Relaxed structures from a DFT study of an As dangling bond (backed by two Ga and one As) near the interface of Al2O3 on As-terminated GaAs(001)

They can include metastable forms and reference structures, such as a clean host or a free molecule. Learned potentials proposed many of the starting structures, and made any amorphous part.

A reaction's end (Al56As56Ga48H5O79, net moment 1 μB), relaxed in r2SCAN:
244
Lattice="11.3358 0 0 0 11.3358 0 -0.0883 -0.3394 31.3893" pbc="T T T"
As 10.222 4.053 0.233
As 3.639 3.528 0.296
As 1.231 6.644 0.288
As 7.507 7.334 0.318
As 0.854 0.404 0.394
H 11.301 5.282 0.35
As 6.639 0.549 0.539
As 10.281 10.058 0.596
As 4.857 10.19 0.729
Ga 8.511 5.459 1.628
Ga 5.426 2.512 1.714
Ga 11.317 2.482 1.749
Ga 2.748 5.296 1.7
Ga 0.042 8.119 1.807
Ga 5.878 8.236 1.885
Ga 2.771 11.023 1.893
Ga 8.441 11.055 2.022
As 7.045 3.942 3.01
As 4.246 6.776 3.072
As 1.381 3.9 3.222
As 9.887 6.766 3.214
As 4.13 1.158 3.307
As 9.894 1.19 3.279
As 1.445 9.511 3.269
As 7.146 9.583 3.449
Ga 5.658 5.352 4.505
Ga 8.422 2.617 4.603
Ga 11.29 5.315 4.617
Ga 2.875 8.102 4.64
Ga -0.001 11.012 4.623
Ga 2.764 2.564 4.721
Ga 5.614 11.05 4.675
Ga 8.541 8.126 4.757
As 7.059 1.144 6.038
As 4.257 3.981 6.029
As 1.411 6.716 6.032
As 1.377 1.085 6.083
As 9.861 3.951 6.065
As 7.039 6.711 6.053
As 4.221 9.586 6.061
As 9.949 9.605 6.081
Ga 5.642 2.546 7.456
Ga 11.278 2.5 7.471
Ga 2.824 5.342 7.482
Ga 8.456 5.338 7.499
Ga 0.022 8.16 7.46
Ga 5.647 8.173 7.462
Ga 2.804 10.999 7.489
Ga 8.482 11.031 7.453
As 4.239 1.108 8.866
As 9.881 1.09 8.902
As 1.386 3.909 8.873
As 7.048 3.921 8.908
As 4.228 6.776 8.894
As 9.903 6.768 8.865
As 1.401 9.566 8.897
As 7.071 9.597 8.865
Ga 2.811 2.501 10.299
Ga 8.461 2.504 10.321
Ga 11.296 5.33 10.284
Ga 5.647 5.364 10.306
Ga 2.812 8.171 10.331
Ga 8.485 8.172 10.29
Ga 5.666 11.036 10.285
Ga 11.296 10.967 10.295
As 1.392 1.047 11.675
As 4.229 3.953 11.7
As 9.844 3.961 11.715
As 1.383 6.718 11.714
As 7.086 6.754 11.729
As 4.242 9.625 11.691
As 9.867 9.571 11.734
As 7.083 1.079 11.751
Ga 11.251 2.458 13.01
Ga 5.683 2.576 13.102
Ga 11.257 8.093 13.112
Ga 5.682 8.229 13.078
Ga 2.831 11.017 13.139
Ga 2.799 5.32 13.161
Ga 8.446 5.343 13.241
Ga 8.487 10.986 13.211
As 1.356 3.776 14.431
As 9.949 1.096 14.536
As 4.255 1.199 14.481
As 4.287 6.821 14.494
As 1.379 9.501 14.454
As 7.032 9.549 14.615
As 7.032 3.899 14.677
As 9.902 6.737 14.667
Ga 11.223 5.04 15.9
Ga 2.827 8.186 15.914
Ga 0.109 10.98 15.899
Ga 5.656 11.143 15.9
Ga 2.793 2.502 15.989
Ga 5.482 5.317 16.019
Ga 8.528 2.434 16.073
Ga 8.532 8.231 16.124
As 1.911 6.074 17.001
As 3.702 10.203 17.149
As 9.578 10.15 17.142
As 1.849 0.614 17.392
As 3.693 4.353 17.433
As 7.033 1.031 17.537
As 10.128 3.584 17.489
As 7.048 6.684 17.499
H 5.936 2.117 17.706
H 1.423 6.308 18.416
Al 8.697 5.196 18.577
Al 10.036 9.825 19.409
Al 4.242 10.241 19.499
O 9.736 6.096 19.678
Al 6.393 7.372 19.723
O 10.901 8.312 19.948
O 5.064 8.709 20.013
O 5.311 0.268 20.09
O 8.183 4.318 20.136
O 8.403 10.11 20.11
O 2.238 7.476 20.226
O 2.572 10.293 20.166
Al 7.267 0.104 20.288
O 2.728 1.97 20.261
Al 1.477 0.552 20.401
O 5.474 3.228 20.412
Al 1.191 9.056 20.386
O 0.06 10.636 20.404
O 8.257 1.579 20.55
O 5.131 6.233 20.459
Al 4.442 1.773 20.574
O 0.257 1.945 20.596
O 0.353 4.615 20.608
Al 3.942 7.529 20.708
Al 7.242 3.046 20.797
O 2.841 4.666 20.8
Al 1.546 5.896 20.773
O 7.744 7.723 20.789
Al 1.532 3.251 20.928
Al 9.885 4.738 20.91
Al 9.593 7.403 20.907
Al 4.589 4.672 21.135
Al 9.983 1.64 21.275
Al 7.87 9.213 21.86
O 9.693 3.249 22.056
O 9.607 8.884 22.138
O 7.203 10.898 22.111
O 9.728 6.035 22.157
O 1.066 9.038 22.163
O 1.769 0.597 22.272
O 4.402 1.678 22.346
O 3.764 7.693 22.442
Al 10.935 10.103 22.381
O 10.143 0.383 22.489
O 1.326 6.353 22.494
O 7.009 2.879 22.573
O 1.475 3.426 22.874
O 4.834 4.483 22.855
O 4.137 10.22 22.93
Al 3.401 0.37 23.015
Al 2.07 7.895 23.016
O 6.677 8.504 23.162
Al 4.936 8.79 23.267
Al 5.46 2.581 23.447
Al 8.564 3.038 23.405
Al 1.335 1.781 23.553
Al 7.503 0.197 23.748
Al 1.315 5.044 23.685
Al 9.513 5.916 23.879
O 8.628 1.524 24.221
O 11.199 10.306 24.187
O 6.004 0.902 24.364
O 8.479 4.485 24.355
O 8.744 7.38 24.436
Al 10.038 0.385 24.523
O 2.735 1.126 24.482
O -0.044 1.778 24.593
Al 4.62 5.025 24.59
O 11.093 5.369 24.613
O 2.773 5.582 24.57
O 8.648 10.389 24.552
O 2.052 8.459 24.675
Al 6.739 7.642 24.818
O 4.924 8.219 24.937
O 5.077 3.317 24.974
O 6.283 5.912 25.019
Al 9.106 8.866 25.338
Al 0.768 9.495 25.404
Al 7.481 4.847 25.84
Al 3.482 8.98 25.806
O 4.228 10.579 25.922
Al 5.602 0.335 26.004
Al 2.841 0.533 26.165
O 7.57 8.484 26.265
O 10.711 8.73 26.297
Al -0.031 1.964 26.372
Al 10.819 5.148 26.43
Al 2.751 6.014 26.357
O 1.892 10.338 26.396
O 10.278 0.501 26.486
O 4.149 4.997 26.476
O 8.978 5.618 26.565
O 4.429 1.504 26.808
O 1.686 1.853 26.806
Al 4.803 3.373 26.759
O 6.96 -0.014 26.949
O 10.627 3.481 26.897
O 1.142 5.614 26.912
O 3.168 7.662 26.968
O 6.598 3.84 27.053
Al 7.703 8.395 27.996
Al 11.083 8.686 28.122
Al 10.28 0.308 28.261
Al 8.824 5.639 28.335
O 3.695 3.124 28.428
Al 1.758 2.386 28.534
O 7.426 6.719 28.506
O 10.55 5.545 28.58
O 9.381 8.626 28.644
Al 6.872 0.093 28.678
Al 4.399 1.35 28.707
O 11.128 1.791 28.692
O 1.016 7.61 28.664
O 0.163 10.349 28.663
O 8.602 3.962 28.818
Al 1.036 5.735 28.826
Al 2.935 7.692 28.764
O 5.059 -0.297 28.943
O 6.155 1.873 28.877
Al 6.86 3.513 28.908
Al 10.521 3.549 28.867
O 8.764 0.026 29.124
O 2.617 0.88 29.062
O 1.023 3.901 29.081
O 2.877 5.875 29.057
O 7.066 9.507 29.222
O 5.616 4.877 29.348
O 4.805 7.771 29.299
O 2.889 9.408 29.387
Al 1.716 10.74 29.548
Al 3.887 4.474 29.628
Al 6.076 6.556 29.728
Al 4.705 9.524 29.749
Al 8.73 9.756 29.997
O 7.134 3.192 30.788
H 6.873 2.277 31.034
H 8.045 3.344 31.124

A reaction's end (Al56As56Ga48H5O79, net moment 1 μB), relaxed in r2SCAN:
244
Lattice="11.3358 0 0 0 11.3358 0 -0.0883 -0.3394 31.3893" pbc="T T T"
As 10.232 4.089 0.234
As 3.593 3.59 0.256
As 1.264 6.681 0.292
As 7.527 7.391 0.31
As 0.868 0.426 0.409
H 0.007 5.278 0.366
As 10.294 10.067 0.574
As 4.813 10.188 0.749
As 6.525 0.618 0.872
Ga 5.805 3.07 1.056
Ga 8.581 5.535 1.62
Ga 11.324 2.512 1.741
Ga 2.75 5.338 1.732
Ga 0.089 8.148 1.819
Ga 5.9 8.254 1.895
Ga 2.793 11.13 1.977
Ga 8.528 10.981 2.096
As 7.101 4.024 2.963
As 4.26 6.803 3.079
As 4.285 1.309 3.173
As 1.409 3.895 3.23
As 9.937 6.809 3.221
As 9.924 1.206 3.287
As 1.469 9.552 3.274
As 7.133 9.589 3.495
Ga 5.662 5.362 4.494
Ga 8.417 2.616 4.582
Ga 11.315 5.319 4.612
Ga 2.88 8.127 4.648
Ga 0.025 11.025 4.645
Ga 5.545 11.115 4.638
Ga 2.845 2.52 4.671
Ga 8.562 8.132 4.771
As 7.052 1.151 6.018
As 4.267 3.987 6.015
As 9.862 3.959 6.042
As 1.423 6.726 6.03
As 7.052 6.711 6.047
As 1.412 1.107 6.072
As 4.236 9.601 6.058
As 9.961 9.623 6.088
Ga 5.656 2.562 7.446
Ga 8.485 11.052 7.444
Ga 11.293 2.51 7.45
Ga 8.468 5.341 7.495
Ga 2.842 5.35 7.473
Ga 0.034 8.17 7.46
Ga 5.659 8.182 7.453
Ga 2.815 11.008 7.487
As 4.252 1.12 8.858
As 9.894 1.104 8.89
As 1.395 3.921 8.861
As 7.06 3.929 8.905
As 4.241 6.784 8.887
As 9.913 6.775 8.859
As 1.413 9.575 8.896
As 7.081 9.608 8.857
Ga 2.818 2.509 10.289
Ga 8.475 2.512 10.316
Ga -0.029 5.337 10.278
Ga 5.657 5.372 10.301
Ga 2.823 8.178 10.326
Ga 8.494 8.181 10.282
Ga 5.674 11.045 10.278
Ga 11.303 10.977 10.288
As 1.4 1.055 11.668
As 7.094 1.085 11.744
As 4.237 3.96 11.693
As 9.854 3.969 11.711
As 1.393 6.725 11.709
As 7.095 6.763 11.723
As 4.252 9.633 11.685
As 9.876 9.579 11.728
Ga 11.26 2.463 13.007
Ga 5.691 2.581 13.096
Ga 11.265 8.1 13.107
Ga 5.69 8.236 13.073
Ga 2.838 11.025 13.132
Ga 2.808 5.326 13.156
Ga 8.454 5.35 13.236
Ga 8.494 10.991 13.207
As 1.364 3.781 14.427
As 1.386 9.508 14.448
As 9.957 1.101 14.532
As 4.262 1.205 14.477
As 4.296 6.827 14.489
As 7.039 9.555 14.613
As 7.039 3.904 14.671
As 9.909 6.744 14.663
Ga 11.23 5.046 15.895
Ga 2.834 8.191 15.907
Ga 0.116 10.984 15.896
Ga 5.662 11.148 15.897
Ga 2.799 2.507 15.986
Ga 5.489 5.321 16.015
Ga 8.534 2.438 16.069
Ga 8.538 8.235 16.122
As 1.917 6.08 16.995
As 3.708 10.206 17.146
As 9.586 10.153 17.141
As 1.855 0.618 17.391
As 3.699 4.359 17.43
As 7.038 1.034 17.535
As 10.136 3.587 17.484
As 7.053 6.683 17.5
H 5.94 2.121 17.704
H 1.432 6.317 18.41
Al 8.701 5.193 18.577
Al 10.035 9.819 19.407
Al 4.241 10.234 19.498
O 9.736 6.09 19.684
Al 6.391 7.363 19.725
O 10.898 8.306 19.951
O 5.06 8.699 20.013
O 5.31 0.262 20.091
O 8.184 4.308 20.132
O 8.402 10.102 20.109
O 2.234 7.466 20.233
O 2.57 10.285 20.163
Al 7.266 0.096 20.289
O 2.724 1.965 20.261
Al 1.476 0.546 20.401
O 5.469 3.224 20.415
Al 1.189 9.048 20.386
O 0.059 10.63 20.407
O 5.131 6.224 20.47
O 8.254 1.572 20.551
Al 4.439 1.768 20.576
O 0.254 1.939 20.601
O 0.35 4.608 20.614
Al 3.94 7.52 20.71
Al 7.24 3.04 20.794
O 2.838 4.661 20.806
Al 1.542 5.888 20.784
O 7.742 7.715 20.792
Al 1.529 3.244 20.932
Al 9.88 4.731 20.915
Al 9.591 7.395 20.913
Al 4.585 4.664 21.146
Al 9.979 1.636 21.277
Al 7.868 9.204 21.863
O 9.688 3.243 22.061
O 9.606 8.876 22.142
O 7.202 10.886 22.111
O 9.719 6.025 22.164
O 1.064 9.03 22.163
O 1.771 0.589 22.272
O 4.396 1.678 22.347
O 3.762 7.685 22.445
Al 10.934 10.098 22.378
O 10.137 0.377 22.488
O 1.321 6.345 22.505
O 7.005 2.877 22.569
O 1.473 3.42 22.877
O 4.819 4.465 22.87
O 4.139 10.213 22.929
Al 3.404 0.364 23.016
Al 2.068 7.888 23.016
O 6.677 8.492 23.167
Al 4.937 8.782 23.267
Al 5.456 2.587 23.446
Al 8.555 3.031 23.409
Al 1.334 1.773 23.55
Al 7.499 0.187 23.747
Al 1.307 5.035 23.697
Al 9.499 5.896 23.886
O 8.621 1.514 24.221
O 11.206 10.312 24.18
O 5.993 0.893 24.344
O 8.463 4.47 24.371
O 8.739 7.363 24.446
Al 10.035 0.379 24.516
O 2.733 1.122 24.484
O 8.651 10.378 24.549
O -0.048 1.776 24.588
Al 4.617 5.012 24.61
O 11.077 5.344 24.619
O 2.763 5.57 24.586
O 2.052 8.461 24.672
Al 6.736 7.624 24.823
O 4.923 8.21 24.938
O 5.125 3.315 24.994
O 6.275 5.9 25.036
Al 9.1 8.855 25.337
Al 0.768 9.497 25.398
Al 3.481 8.966 25.8
Al 7.457 4.813 25.87
O 4.215 10.571 25.913
Al 5.586 0.33 25.977
Al 2.834 0.526 26.167
O 7.567 8.469 26.27
O 10.71 8.73 26.285
Al -0.032 1.96 26.362
Al 10.794 5.122 26.437
Al 2.739 5.995 26.379
O 1.88 10.335 26.405
O 10.283 0.5 26.491
O 4.139 4.976 26.486
O 8.96 5.58 26.591
O 4.434 1.49 26.809
O 1.68 1.843 26.812
Al 4.84 3.369 26.787
O 6.961 -0.031 26.892
O 10.617 3.459 26.922
O 1.114 5.608 26.91
O 3.161 7.657 26.966
O 6.6 3.839 27.118
Al 7.707 8.354 27.996
Al 11.087 8.683 28.102
Al 10.291 0.309 28.265
O 3.711 3.108 28.426
Al 8.794 5.575 28.361
Al 1.756 2.373 28.539
O 7.419 6.692 28.524
Al 6.888 0.075 28.609
O 10.529 5.515 28.606
O 9.391 8.595 28.628
Al 4.412 1.333 28.702
O 11.141 1.777 28.73
O 1.005 7.605 28.659
O 0.159 10.339 28.674
Al 1.014 5.729 28.814
Al 2.918 7.695 28.759
O 6.172 1.83 28.897
Al 10.52 3.531 28.912
O 8.586 3.913 28.901
O 5.079 11.016 28.941
O 2.855 5.88 29.007
O 8.766 0.002 29.104
O 2.628 0.871 29.067
Al 6.842 3.474 29.104
O 1.034 3.895 29.086
O 7.086 9.497 29.208
O 4.793 7.767 29.317
O 5.582 4.884 29.384
O 2.883 9.406 29.398
Al 3.848 4.491 29.591
Al 1.711 10.741 29.563
Al 6.068 6.553 29.748
Al 4.695 9.517 29.755
Al 8.763 9.716 29.96
H 6.954 0.14 30.829
O 6.972 3.235 30.959
H 7.886 3.308 31.275

A reaction's end (Al56As56Ga48H5O79, net moment 1 μB), relaxed in r2SCAN:
244
Lattice="11.3358 0 0 0 11.3358 0 -0.0883 -0.3394 31.3893" pbc="T T T"
As 9.693 3.466 0.003
As 3.575 3.531 0.262
As 1.093 6.524 0.288
As 7.546 7.301 0.306
As 0.849 0.358 0.391
H 0.027 5.467 0.514
As 10.317 9.978 0.608
As 4.762 10.066 0.804
As 6.408 0.486 1.051
Ga 8.527 5.232 1.385
Ga 11.158 2.459 1.625
Ga 5.295 2.624 1.749
Ga 2.656 5.239 1.706
Ga 0.006 8.026 1.853
Ga 5.87 8.109 1.893
Ga 2.69 10.955 1.931
Ga 8.487 10.905 2.083
As 7.023 3.912 2.988
As 9.798 6.619 3.128
As 4.2 6.687 3.066
As 1.273 3.813 3.17
As 4.058 1.122 3.314
As 9.887 1.118 3.283
As 1.389 9.437 3.303
As 7.099 9.477 3.477
Ga 5.613 5.275 4.504
Ga 8.374 2.534 4.576
Ga 11.228 5.248 4.578
Ga 2.846 8.032 4.644
Ga 2.654 2.507 4.711
Ga 8.508 7.981 4.731
Ga 11.281 10.935 4.653
Ga 5.563 10.998 4.675
As 7.015 1.082 6.032
As 4.187 3.907 6.011
As 9.811 3.882 6.046
As 1.359 6.641 6.013
As 1.319 1.015 6.103
As 6.985 6.63 6.063
As 4.181 9.525 6.062
As 9.889 9.501 6.068
Ga 5.587 2.486 7.444
Ga 8.439 10.954 7.439
Ga 11.224 2.445 7.472
Ga 2.776 5.282 7.472
Ga 8.416 5.264 7.496
Ga -0.016 8.09 7.452
Ga 5.611 8.115 7.464
Ga 2.766 10.94 7.496
As 9.834 1.024 8.895
As 4.2 1.052 8.869
As 1.342 3.853 8.872
As 7 3.858 8.903
As 4.184 6.718 8.887
As 9.863 6.705 8.862
As 1.358 9.504 8.894
As 7.031 9.539 8.871
Ga 8.421 2.447 10.314
Ga 2.774 2.453 10.298
Ga 5.61 5.315 10.301
Ga 11.261 5.279 10.285
Ga 2.777 8.119 10.328
Ga 8.456 8.12 10.29
Ga 11.261 10.917 10.292
Ga 5.632 10.986 10.289
As 1.358 0.999 11.676
As 4.194 3.909 11.701
As 9.806 3.911 11.71
As 1.35 6.672 11.716
As 7.051 6.707 11.728
As 9.836 9.525 11.737
As 4.207 9.576 11.691
As 7.049 1.033 11.755
Ga 11.224 2.421 13.009
Ga 5.657 2.54 13.103
Ga 11.234 8.056 13.115
Ga 5.656 8.19 13.079
Ga 2.805 10.976 13.14
Ga 2.772 5.283 13.163
Ga 8.42 5.302 13.239
Ga 8.463 10.951 13.214
As 1.328 3.742 14.434
As 9.925 1.068 14.54
As 4.233 1.163 14.482
As 4.261 6.787 14.5
As 1.354 9.467 14.463
As 7.009 9.515 14.617
As 7.007 3.865 14.682
As 9.879 6.7 14.666
Ga 11.204 5.011 15.908
Ga 2.807 8.156 15.924
Ga 0.088 10.956 15.902
Ga 5.639 11.113 15.904
Ga 2.774 2.474 15.985
Ga 5.464 5.289 16.024
Ga 8.513 2.415 16.08
Ga 8.516 8.201 16.12
As 1.896 6.041 17.015
As 9.556 10.126 17.141
As 3.683 10.183 17.155
As 1.831 0.596 17.395
As 3.678 4.319 17.436
As 7.025 1.005 17.542
As 10.101 3.573 17.508
As 7.034 6.676 17.5
H 5.928 2.091 17.72
H 1.406 6.265 18.434
Al 8.697 5.218 18.59
Al 10.05 9.855 19.407
Al 4.258 10.277 19.495
O 9.748 6.129 19.675
Al 6.414 7.41 19.717
O 10.92 8.345 19.951
O 5.09 8.752 20.013
O 5.319 0.305 20.09
O 8.428 10.163 20.126
O 8.191 4.367 20.164
O 2.26 7.514 20.214
O 2.595 10.332 20.178
Al 7.28 0.154 20.278
O 2.748 2.007 20.26
Al 1.497 0.59 20.4
O 5.494 3.27 20.423
O 5.149 6.274 20.445
Al 1.214 9.089 20.381
O 0.08 10.669 20.404
O 8.264 1.631 20.56
Al 4.463 1.815 20.573
O 0.276 1.982 20.6
O 0.37 4.648 20.604
Al 3.963 7.569 20.696
Al 7.256 3.095 20.83
O 2.862 4.707 20.792
Al 1.563 5.932 20.757
O 7.767 7.771 20.778
Al 1.553 3.29 20.925
Al 9.903 4.779 20.914
Al 9.61 7.439 20.906
Al 4.61 4.72 21.134
Al 9.999 1.688 21.278
Al 7.892 9.269 21.849
O 9.71 3.296 22.064
O 9.626 8.924 22.14
O 7.214 10.952 22.117
O 9.757 6.077 22.162
O 1.09 9.07 22.155
O 1.799 0.641 22.274
O 4.44 1.711 22.346
O 3.789 7.733 22.431
Al 10.959 10.143 22.359
O 10.161 0.423 22.48
O 1.335 6.387 22.48
O 7.023 2.932 22.61
O 1.516 3.471 22.865
O 4.869 4.561 22.851
Al 3.431 0.407 23.006
Al 2.093 7.921 23.005
O 4.164 10.259 22.972
O 6.704 8.545 23.151
Al 4.961 8.822 23.263
Al 8.59 3.095 23.423
Al 5.459 2.629 23.468
Al 1.392 1.832 23.557
Al 7.534 0.262 23.745
Al 1.323 5.083 23.68
Al 9.558 5.957 23.887
O 8.673 1.577 24.224
O 11.233 10.35 24.158
O 6.06 0.979 24.422
O 8.513 4.541 24.378
O 8.78 7.416 24.446
Al 10.089 0.441 24.495
O 2.792 1.159 24.482
O 8.679 10.449 24.545
O -0.002 1.852 24.571
Al 4.61 5.097 24.582
O 11.116 5.382 24.638
O 2.764 5.646 24.562
O 2.088 8.486 24.659
Al 6.766 7.699 24.804
O 4.954 8.274 24.939
O 4.902 3.346 24.95
O 6.31 5.971 25.003
Al 9.16 8.924 25.3
Al 0.821 9.547 25.361
Al 7.515 4.942 25.846
Al 3.519 9.062 25.811
O 4.345 10.634 26.014
Al 5.696 0.43 26.083
Al 2.923 0.579 26.168
O 7.612 8.573 26.239
Al 2.732 6.092 26.349
O 10.767 8.777 26.258
O 1.993 10.367 26.321
O 10.396 0.508 26.428
Al 0.025 2.01 26.357
O 4.16 5.116 26.462
Al 10.83 5.135 26.48
O 9.013 5.656 26.628
Al 4.683 3.441 26.73
O 1.748 1.884 26.775
O 4.501 1.566 26.883
O 6.521 3.908 26.944
O 1.146 5.638 26.95
O 10.63 3.473 26.959
O 3.172 7.732 26.962
O 7.061 0.211 27.065
Al 7.786 8.333 27.941
Al 11.172 8.64 28.057
Al 10.483 0.249 28.177
O 3.574 3.246 28.344
Al 8.859 5.709 28.424
O 7.373 6.719 28.446
Al 1.822 2.429 28.508
O 9.498 8.317 28.605
O 0.317 10.285 28.582
Al 7.18 -0.123 28.745
O -0.075 1.751 28.673
Al 6.691 3.841 28.728
O 10.573 5.478 28.67
O 1.075 7.615 28.688
Al 4.442 1.43 28.774
Al 2.977 7.749 28.758
O 8.379 4.125 28.94
Al 1.062 5.753 28.901
O 9.074 10.969 28.937
Al 10.616 3.522 29.034
O 5.277 -0.166 29.087
O 2.69 0.911 29.059
O 1.083 3.909 29.146
O 2.898 5.952 29.101
O 5.83 2.426 29.22
O 7.235 9.415 29.232
O 4.832 7.906 29.287
O 5.532 5.062 29.371
O 2.943 9.488 29.363
Al 3.846 4.517 29.625
Al 1.759 10.784 29.557
Al 6.076 6.699 29.732
Al 4.705 9.641 29.784
Al 8.969 9.484 29.946
H 6.691 1.743 29.955
O 7.448 1.017 30.152
H 8.258 1.479 30.517

A reaction's end (Al56As56Ga48H5O79, net moment 1 μB), relaxed in r2SCAN:
244
Lattice="11.3358 0 0 0 11.3358 0 -0.0883 -0.3394 31.3893" pbc="T T T"
As 9.883 3.725 0.125
As 3.611 3.538 0.27
As 1.121 6.55 0.304
As 7.518 7.316 0.318
As 0.84 0.372 0.388
H 0.065 5.524 0.638
As 10.298 10.004 0.6
As 4.759 10.085 0.797
As 6.474 0.492 0.873
Ga 8.473 5.354 1.529
Ga 11.231 2.438 1.716
Ga 5.343 2.578 1.72
Ga 2.708 5.26 1.707
Ga 0.019 8.078 1.849
Ga 5.852 8.148 1.897
Ga 2.7 10.973 1.922
Ga 8.463 10.937 2.057
As 7.014 3.913 3.009
As 4.212 6.713 3.085
As 1.317 3.847 3.19
As 9.828 6.685 3.17
As 4.08 1.136 3.301
As 9.871 1.126 3.292
As 1.398 9.469 3.309
As 7.102 9.509 3.47
Ga 5.616 5.296 4.52
Ga 8.384 2.559 4.596
Ga 11.243 5.269 4.595
Ga 2.689 2.515 4.714
Ga 2.849 8.057 4.652
Ga 5.57 11.018 4.67
Ga 11.289 10.957 4.66
Ga 8.506 8.034 4.75
As 7.02 1.1 6.037
As 4.2 3.926 6.025
As 1.369 6.665 6.024
As 1.332 1.039 6.101
As 9.824 3.904 6.055
As 6.996 6.654 6.067
As 4.191 9.548 6.064
As 9.897 9.535 6.084
Ga 5.598 2.503 7.454
Ga 11.237 2.463 7.478
Ga 2.784 5.3 7.481
Ga 8.424 5.287 7.503
Ga -0.012 8.111 7.461
Ga 5.616 8.135 7.468
Ga 2.773 10.958 7.497
Ga 8.443 10.98 7.452
As 9.843 1.046 8.901
As 4.206 1.068 8.873
As 1.35 3.872 8.878
As 7.01 3.877 8.907
As 4.192 6.737 8.891
As 9.87 6.723 8.868
As 1.367 9.524 8.897
As 7.037 9.557 8.874
Ga 2.781 2.468 10.302
Ga 8.429 2.466 10.32
Ga 5.617 5.332 10.304
Ga 11.267 5.296 10.29
Ga 2.783 8.135 10.332
Ga 8.46 8.137 10.294
Ga 11.267 10.933 10.295
Ga 5.637 11.001 10.293
As 1.364 1.014 11.678
As 4.201 3.924 11.702
As 9.813 3.927 11.714
As 1.356 6.687 11.718
As 7.057 6.722 11.73
As 9.842 9.54 11.738
As 4.212 9.591 11.694
As 7.055 1.047 11.756
Ga 11.228 2.433 13.01
Ga 5.661 2.553 13.104
Ga 11.238 8.069 13.117
Ga 5.659 8.203 13.081
Ga 2.809 10.99 13.142
Ga 2.777 5.296 13.165
Ga 8.424 5.316 13.242
Ga 8.467 10.962 13.215
As 1.333 3.752 14.433
As 9.93 1.077 14.539
As 4.236 1.176 14.481
As 4.266 6.798 14.499
As 1.359 9.478 14.462
As 7.013 9.526 14.617
As 7.011 3.877 14.681
As 9.883 6.712 14.667
Ga 11.207 5.021 15.906
Ga 2.811 8.167 15.923
Ga 0.092 10.965 15.902
Ga 5.643 11.125 15.901
Ga 2.777 2.484 15.986
Ga 5.467 5.299 16.023
Ga 8.514 2.421 16.077
Ga 8.519 8.211 16.122
As 1.898 6.052 17.01
As 9.557 10.137 17.139
As 3.689 10.191 17.152
As 1.836 0.603 17.393
As 3.68 4.33 17.435
As 7.025 1.017 17.537
As 10.106 3.575 17.5
As 7.037 6.679 17.497
H 5.928 2.104 17.71
H 1.407 6.278 18.427
Al 8.695 5.213 18.583
Al 10.049 9.852 19.403
Al 4.259 10.269 19.495
O 9.748 6.123 19.665
Al 6.412 7.402 19.717
O 10.92 8.339 19.939
O 5.087 8.742 20.009
O 5.323 0.298 20.088
O 8.424 10.154 20.119
O 8.191 4.359 20.155
O 2.26 7.505 20.21
O 2.593 10.323 20.167
Al 7.279 0.144 20.285
O 2.75 2 20.254
Al 1.497 0.582 20.392
O 5.495 3.261 20.42
O 5.15 6.265 20.447
Al 1.214 9.082 20.372
O 0.079 10.662 20.396
O 8.265 1.621 20.555
Al 4.464 1.806 20.574
O 0.277 1.975 20.592
O 0.373 4.643 20.596
Al 3.963 7.56 20.696
Al 7.257 3.086 20.824
O 2.864 4.699 20.788
Al 1.567 5.924 20.758
O 7.766 7.762 20.776
Al 1.555 3.283 20.918
Al 9.906 4.771 20.904
Al 9.611 7.433 20.896
Al 4.611 4.709 21.136
Al 10 1.678 21.271
Al 7.891 9.257 21.85
O 9.711 3.287 22.053
O 9.763 6.072 22.149
O 9.627 8.915 22.129
O 1.089 9.061 22.147
O 7.216 10.941 22.116
O 1.797 0.631 22.264
O 4.436 1.702 22.346
O 3.786 7.723 22.43
Al 10.96 10.132 22.355
O 10.162 0.412 22.473
O 1.345 6.379 22.48
O 7.024 2.922 22.604
O 1.516 3.464 22.857
O 4.866 4.543 22.852
O 4.162 10.249 22.942
Al 3.427 0.397 23.004
Al 2.091 7.918 23.003
O 6.699 8.539 23.151
Al 4.956 8.816 23.261
Al 8.593 3.083 23.414
Al 1.383 1.823 23.544
Al 5.465 2.611 23.469
Al 7.528 0.247 23.749
Al 1.335 5.073 23.677
Al 9.562 5.958 23.871
O 8.668 1.564 24.215
O 11.232 10.335 24.154
O 6.051 0.959 24.415
O 8.524 4.537 24.359
O 8.779 7.412 24.438
Al 10.085 0.425 24.484
O 2.774 1.148 24.475
O 8.674 10.433 24.542
O -0.014 1.849 24.552
Al 4.622 5.075 24.586
O 11.122 5.389 24.624
O 2.777 5.621 24.568
O 2.078 8.476 24.659
Al 6.757 7.691 24.802
O 4.945 8.259 24.934
O 4.935 3.332 24.959
O 6.311 5.961 24.989
Al 9.148 8.911 25.311
Al 0.807 9.534 25.37
Al 7.526 4.939 25.821
Al 3.506 9.039 25.811
O 4.318 10.616 25.976
Al 5.67 0.405 26.076
Al 2.902 0.566 26.16
O 7.603 8.548 26.245
Al 0.005 2.001 26.336
O 10.754 8.763 26.269
O 1.975 10.352 26.336
O 10.389 0.495 26.401
Al 2.748 6.061 26.353
O 4.178 5.088 26.474
Al 10.834 5.145 26.453
O 9.015 5.658 26.609
Al 4.718 3.414 26.747
O 1.716 1.866 26.778
O 4.458 1.542 26.855
O 10.614 3.478 26.918
O 6.569 3.903 26.93
O 1.156 5.61 26.939
O 3.17 7.706 26.964
O 7.018 0.176 27.07
Al 7.765 8.331 27.955
Al 11.15 8.625 28.075
Al 10.446 0.234 28.153
O 3.55 3.224 28.347
Al 8.858 5.705 28.4
Al 1.806 2.423 28.503
O 7.373 6.697 28.453
O 10.57 5.483 28.638
O 9.477 8.298 28.626
O 0.295 10.278 28.588
O 11.173 1.756 28.658
Al 6.754 3.748 28.709
O 1.062 7.586 28.683
Al 7.109 -0.096 28.777
Al 4.429 1.393 28.751
Al 2.962 7.716 28.76
Al 10.55 3.521 28.921
O 8.467 4.065 28.915
Al 1.058 5.721 28.881
O 9.035 10.928 28.855
O 5.194 -0.225 29.04
O 2.657 0.901 29.06
O 5.858 2.346 29.076
O 1.027 3.885 29.132
O 2.895 5.911 29.102
O 7.192 9.396 29.248
O 4.814 7.852 29.298
O 5.584 4.991 29.368
O 2.915 9.446 29.379
Al 1.749 10.764 29.545
Al 3.88 4.484 29.61
Al 6.072 6.651 29.728
Al 4.689 9.594 29.781
Al 8.93 9.516 29.932
H 6.817 1.569 30.214
O 7.464 0.841 30.269
H 8.733 2.316 31.378
